Relaxed structures from a DFT study of the aqueous cleavage of the Ge-Ge bond of Ge(GeH3)3-GeH3 (a cluster model of germanium) by OH⁻; 3 further explicit waters

They can include metastable forms and fragments. Learned potentials proposed many of the starting structures.

The reactants' complex (5 Ge, 19 H and 4 O atoms, charge -1, singlet), relaxed in B3LYP-D4 in a continuum of water:
28
pbc="F F F"
Ge 1.42 -0.224 1.61
Ge 0.19 -1.63 0.039
Ge -0.272 -0.525 -2.087
Ge 1.564 -3.594 -0.426
Ge -1.896 -2.379 1.055
O 0.254 2.76 -0.335
O 1.132 3.75 1.915
O -0.957 3.388 -2.561
O -1.937 1.796 0.742
H 0.493 0.728 2.392
H 2.487 0.619 0.882
H 2.145 -1.125 2.636
H -0.506 -1.596 -3.177
H 0.922 0.347 -2.529
H -1.529 0.364 -2.022
H 2.906 -3.192 -1.078
H 1.881 -4.367 0.873
H 0.84 -4.559 -1.391
H -1.624 -3.158 2.361
H -2.807 -1.18 1.398
H -2.673 -3.308 0.096
H 0.875 2.054 -0.566
H 0.802 3.363 1.034
H 1.087 3.005 2.532
H -0.473 3.141 -1.7
H -1.411 2.573 -2.819
H -1.844 0.834 0.803
H -1.071 2.116 0.323

The products' complex (5 Ge, 19 H and 4 O atoms, charge -1, singlet), relaxed in B3LYP-D4 in a continuum of water:
28
pbc="F F F"
Ge -0.535 -0.588 2.376
Ge 0.851 0.422 0.62
Ge 2.437 -1.235 -0.25
Ge 2.133 2.262 1.624
Ge -2.139 -2.9 -1.028
O -0.171 1.066 -0.692
O 0.163 -0.031 -3.034
O 0.074 3.634 -1.118
O -2.734 1.004 -0.197
H -1.453 -1.709 1.841
H 0.359 -1.208 3.476
H -1.44 0.463 3.061
H 3.313 -0.635 -1.375
H 1.742 -2.49 -0.823
H 3.39 -1.706 0.874
H 1.204 3.417 2.068
H 3.163 2.857 0.636
H 2.913 1.79 2.874
H -2.45 -3.44 -2.437
H -3.342 -2.083 -0.525
H -1.893 -4.081 -0.072
H 0.04 0.38 -2.115
H -0.179 -0.931 -2.939
H -0.892 -2.01 -1.078
H -0.01 2.642 -0.932
H 0.181 4.037 -0.244
H -2.985 0.069 -0.21
H -1.737 1.003 -0.381

An intermediate (5 Ge, 19 H and 4 O atoms, charge -1, singlet), relaxed in B3LYP-D4 in a continuum of water:
28
pbc="F F F"
Ge -1.588 1.577 -1.65
Ge -1.025 0.138 0.245
Ge -2.542 -1.761 0.508
Ge -0.725 1.417 2.302
Ge 0.05 -2.79 -2.496
O 0.665 -0.545 -0.108
O 2.268 1.529 -0.816
O 3.184 1.866 1.755
O 2.434 -0.88 1.992
H -1.666 0.761 -2.956
H -2.951 2.262 -1.416
H -0.516 2.676 -1.823
H -1.845 -2.89 1.294
H -2.998 -2.312 -0.857
H -3.792 -1.314 1.296
H -0.162 0.538 3.435
H -2.097 1.971 2.741
H 0.227 2.609 2.076
H -1.109 -2.343 -3.506
H 0.995 -3.397 -3.639
H -0.633 -4.192 -2.132
H 0.594 -1.245 -0.824
H 1.656 2.206 -1.144
H 1.688 0.746 -0.623
H 2.495 2.341 2.244
H 2.854 1.847 0.822
H 2.761 0.044 2.021
H 1.777 -0.858 1.259
